Relaxed surfaces of Ti2AlN (P63/mmc)

Miller indices refer to the conventional cell with roughly a = 3.0 Å, c = 13.6 Å. A slab's termination, or an adsorbate's site, needn't be the most stable one. Unless it was free, the lattice is the bulk crystal's, which may come from another functional.

A (0001) slab (2 Al, 2 N and 4 Ti atoms), relaxed in RPBE with the first 4 atoms held:
8
Lattice="3.0125 0 0 -1.5063 2.6089 0 0 0 26.1746" pbc="T T F"
Al 0 1.739 6.094
Ti 1.506 0.87 8.349
N 0 0 9.534
Ti 0 1.739 10.706
Al 1.506 0.87 12.962
Ti 0 1.739 15.238
N 0 0 16.405
Ti 1.506 0.87 17.541

A (0001) slab with H added as an adsorbate (8 Al, 1 H, 8 N and 16 Ti atoms), relaxed in RPBE with the first 16 atoms held:
33
Lattice="6.0251 0 0 -3.0125 5.2179 0 0 0 26.1746" pbc="T T F"
Al 0 1.739 6.094
Al 3.013 1.739 6.094
Al -1.506 4.348 6.094
Al 1.506 4.348 6.094
Ti 1.506 0.87 8.349
Ti 4.519 0.87 8.349
Ti 0 3.479 8.349
Ti 3.013 3.479 8.349
N 0 0 9.534
N 3.013 0 9.534
N -1.506 2.609 9.534
N 1.506 2.609 9.534
Ti 0 1.739 10.706
Ti 3.013 1.739 10.706
Ti -1.506 4.348 10.706
Ti 1.506 4.348 10.706
Al 1.506 0.87 12.958
Al 4.519 0.87 12.958
Al 0 3.478 12.958
Al 3.013 3.479 12.956
Ti 0 1.739 15.228
Ti 3.013 1.733 15.236
Ti -1.501 4.351 15.236
Ti 1.501 4.351 15.236
N 3.013 0 16.391
N 1.508 2.61 16.402
N 4.517 2.61 16.402
N 3.013 5.216 16.402
Ti 1.506 0.87 17.535
Ti 4.519 0.87 17.535
Ti 0 3.478 17.535
Ti 3.013 3.479 17.536
H 0 1.739 18.532

A (0001) slab with H added as an adsorbate (8 Al, 1 H, 8 N and 16 Ti atoms), relaxed in RPBE with the first 16 atoms held:
33
Lattice="6.0251 0 0 -3.0125 5.2179 0 0 0 26.1746" pbc="T T F"
Al 0 1.739 6.094
Al 3.013 1.739 6.094
Al -1.506 4.348 6.094
Al 1.506 4.348 6.094
Ti 1.506 0.87 8.349
Ti 4.519 0.87 8.349
Ti 0 3.479 8.349
Ti 3.013 3.479 8.349
N 0 0 9.534
N 3.013 0 9.534
N -1.506 2.609 9.534
N 1.506 2.609 9.534
Ti 0 1.739 10.706
Ti 3.013 1.739 10.706
Ti -1.506 4.348 10.706
Ti 1.506 4.348 10.706
Al 1.51 0.872 12.96
Al 4.516 0.872 12.96
Al 0 3.479 12.953
Al 3.013 3.475 12.96
Ti 3.013 1.739 15.246
Ti 0 1.75 15.227
Ti -1.497 4.343 15.227
Ti 1.497 4.343 15.227
N 0 0 16.321
N 3.013 0.004 16.42
N 1.51 2.607 16.42
N 4.515 2.607 16.42
Ti 0 3.479 17.532
Ti 1.463 0.845 17.551
Ti 4.562 0.845 17.551
Ti 3.013 3.528 17.551
H 0 0 18.709
